Relaxed structures: CoGa2

Biaxial strain was applied to CoGa2 in the (110) plane. Positive strain is tensile. The atoms and the rest of the lattice relaxed, so that the only stress is the imposed one.

CoGa2 (P4/mmm), relaxed in PBEsol (our DFT code):
{"group": "P4/mmm", "cell": {"a": 4.071, "c": 2.623}, "sites": [["Co", "1a", 0, 0, 0], ["Ga", "2e", 0, 0.5, 0.5]]}

CoGa2 (P4/mmm), relaxed in rev-vdW-DF2 (VASP):
{"group": "P4/mmm", "cell": {"a": 4.098, "c": 2.645}, "sites": [["Co", "1a", 0, 0, 0], ["Ga", "2e", 0, 0.5, 0.5]]}

CoGa2 (P4/mmm), relaxed in r2SCAN+rVV10 (our DFT code):
{"group": "P4/mmm", "cell": {"a": 4.069, "c": 2.62}, "sites": [["Co", "1a", 0, 0, 0], ["Ga", "2e", 0, 0.5, 0.5]]}

CoGa2 (P4/mmm), -2% biaxial strain in the (110) plane, relaxed in r2SCAN (our DFT code):
{"group": "Cmmm", "cell": {"a": 5.663, "b": 5.898, "c": 2.572}, "sites": [["Co", "2a", 0, 0, 0], ["Ga", "4f", 0.25, 0.25, 0.5]]}

CoGa2 (P4/mmm), -2% biaxial strain in the (110) plane, relaxed in PBEsol (our DFT code):
{"group": "Cmmm", "cell": {"a": 5.642, "b": 5.881, "c": 2.57}, "sites": [["Co", "2a", 0, 0, 0], ["Ga", "4f", 0.25, 0.25, 0.5]]}

CoGa2 (P4/mmm), -2% biaxial strain in the (110) plane, relaxed in rev-vdW-DF2 (VASP):
{"group": "Cmmm", "cell": {"a": 5.679, "b": 5.918, "c": 2.592}, "sites": [["Co", "2a", 0, 0, 0], ["Ga", "4f", 0.25, 0.25, 0.5]]}

CoGa2 (P4/mmm), -2% biaxial strain in the (110) plane, relaxed in r2SCAN+rVV10 (our DFT code):
{"group": "Cmmm", "cell": {"a": 5.639, "b": 5.875, "c": 2.568}, "sites": [["Co", "2a", 0, 0, 0], ["Ga", "4f", 0.25, 0.25, 0.5]]}

CoGa2 (P4/mmm), -1% biaxial strain in the (110) plane, relaxed in r2SCAN (our DFT code):
{"group": "Cmmm", "cell": {"a": 5.721, "b": 5.837, "c": 2.598}, "sites": [["Co", "2a", 0, 0, 0], ["Ga", "4f", 0.25, 0.25, 0.5]]}

CoGa2 (P4/mmm), -1% biaxial strain in the (110) plane, relaxed in PBEsol (our DFT code):
{"group": "Cmmm", "cell": {"a": 5.699, "b": 5.817, "c": 2.597}, "sites": [["Co", "2a", 0, 0, 0], ["Ga", "4f", 0.25, 0.25, 0.5]]}

CoGa2 (P4/mmm), -1% biaxial strain in the (110) plane, relaxed in rev-vdW-DF2 (VASP):
{"group": "Cmmm", "cell": {"a": 5.737, "b": 5.855, "c": 2.618}, "sites": [["Co", "2a", 0, 0, 0], ["Ga", "4f", 0.25, 0.25, 0.5]]}

CoGa2 (P4/mmm), -1% biaxial strain in the (110) plane, relaxed in r2SCAN+rVV10 (our DFT code):
{"group": "Cmmm", "cell": {"a": 5.697, "b": 5.814, "c": 2.594}, "sites": [["Co", "2a", 0, 0, 0], ["Ga", "4f", 0.25, 0.25, 0.5]]}

CoGa2 (P4/mmm), +1% biaxial strain in the (110) plane, relaxed in r2SCAN (our DFT code):
{"group": "Cmmm", "cell": {"a": 5.723, "b": 5.836, "c": 2.651}, "sites": [["Co", "2a", 0, 0, 0], ["Ga", "4f", 0.25, 0.25, 0.5]]}

CoGa2 (P4/mmm), +1% biaxial strain in the (110) plane, relaxed in PBEsol (our DFT code):
{"group": "Cmmm", "cell": {"a": 5.701, "b": 5.814, "c": 2.649}, "sites": [["Co", "2a", 0, 0, 0], ["Ga", "4f", 0.25, 0.25, 0.5]]}

CoGa2 (P4/mmm), +1% biaxial strain in the (110) plane, relaxed in rev-vdW-DF2 (VASP):
{"group": "Cmmm", "cell": {"a": 5.739, "b": 5.853, "c": 2.671}, "sites": [["Co", "2a", 0, 0, 0], ["Ga", "4f", 0.25, 0.25, 0.5]]}

CoGa2 (P4/mmm), +1% biaxial strain in the (110) plane, relaxed in r2SCAN+rVV10 (our DFT code):
{"group": "Cmmm", "cell": {"a": 5.699, "b": 5.812, "c": 2.646}, "sites": [["Co", "2a", 0, 0, 0], ["Ga", "4f", 0.25, 0.25, 0.5]]}

CoGa2 (P4/mmm), +2% biaxial strain in the (110) plane, relaxed in r2SCAN (our DFT code):
{"group": "Cmmm", "cell": {"a": 5.67, "b": 5.894, "c": 2.677}, "sites": [["Co", "2a", 0, 0, 0], ["Ga", "4f", 0.25, 0.25, 0.5]]}

CoGa2 (P4/mmm), +2% biaxial strain in the (110) plane, relaxed in PBEsol (our DFT code):
{"group": "Cmmm", "cell": {"a": 5.647, "b": 5.872, "c": 2.675}, "sites": [["Co", "2a", 0, 0, 0], ["Ga", "4f", 0.25, 0.25, 0.5]]}

CoGa2 (P4/mmm), +2% biaxial strain in the (110) plane, relaxed in rev-vdW-DF2 (VASP):
{"group": "Cmmm", "cell": {"a": 5.687, "b": 5.911, "c": 2.698}, "sites": [["Co", "2a", 0, 0, 0], ["Ga", "4f", 0.25, 0.25, 0.5]]}

CoGa2 (P4/mmm), +2% biaxial strain in the (110) plane, relaxed in r2SCAN+rVV10 (our DFT code):
{"group": "Cmmm", "cell": {"a": 5.646, "b": 5.87, "c": 2.672}, "sites": [["Co", "2a", 0, 0, 0], ["Ga", "4f", 0.25, 0.25, 0.5]]}

CoGa2 (P4/mmm), +2% biaxial strain in the (110) plane, other dimensions held, relaxed in r2SCAN (our DFT code):
{"group": "Cmmm", "cell": {"a": 5.778, "b": 5.894, "c": 2.677}, "sites": [["Co", "2a", 0, 0, 0], ["Ga", "4f", 0.25, 0.25, 0.5]]}

CoGa2 (P4/mmm), +2% biaxial strain in the (110) plane, other dimensions held, relaxed in PBEsol (our DFT code):
{"group": "Cmmm", "cell": {"a": 5.757, "b": 5.872, "c": 2.675}, "sites": [["Co", "2a", 0, 0, 0], ["Ga", "4f", 0.25, 0.25, 0.5]]}

CoGa2 (P4/mmm), +2% biaxial strain in the (110) plane, other dimensions held, relaxed in rev-vdW-DF2 (VASP):
{"group": "Cmmm", "cell": {"a": 5.795, "b": 5.911, "c": 2.698}, "sites": [["Co", "2a", 0, 0, 0], ["Ga", "4f", 0.25, 0.25, 0.5]]}

CoGa2 (P4/mmm), +2% biaxial strain in the (110) plane, other dimensions held, relaxed in r2SCAN+rVV10 (our DFT code):
{"group": "Cmmm", "cell": {"a": 5.755, "b": 5.87, "c": 2.672}, "sites": [["Co", "2a", 0, 0, 0], ["Ga", "4f", 0.25, 0.25, 0.5]]}
